Relaxed crystal structures

Sr7PbBi2O2 (I4/mmm), relaxed in r2SCAN+rVV10:
{"group": "I4/mmm", "cell": {"a": 5.064, "c": 27.621}, "sites": [["Sr", "2a", 0, 0, 0], ["Sr", "4e", 0, 0, 0.1974], ["Sr", "8g", 0, 0.5, 0.0935], ["Pb", "2b", 0, 0, 0.5], ["Bi", "4e", 0, 0, 0.3199], ["O", "4e", 0, 0, 0.0946]]}

Y2BiO (P4/nmm), relaxed in r2SCAN+rVV10:
{"group": "P4/nmm", "origin": 2, "cell": {"a": 4.478, "c": 8.811}, "sites": [["Y", "2a", 0.75, 0.25, 0], ["Y", "2c", 0.25, 0.25, 0.3392], ["Bi", "2c", 0.25, 0.25, 0.6994], ["O", "2c", 0.25, 0.25, 0.0744]]}
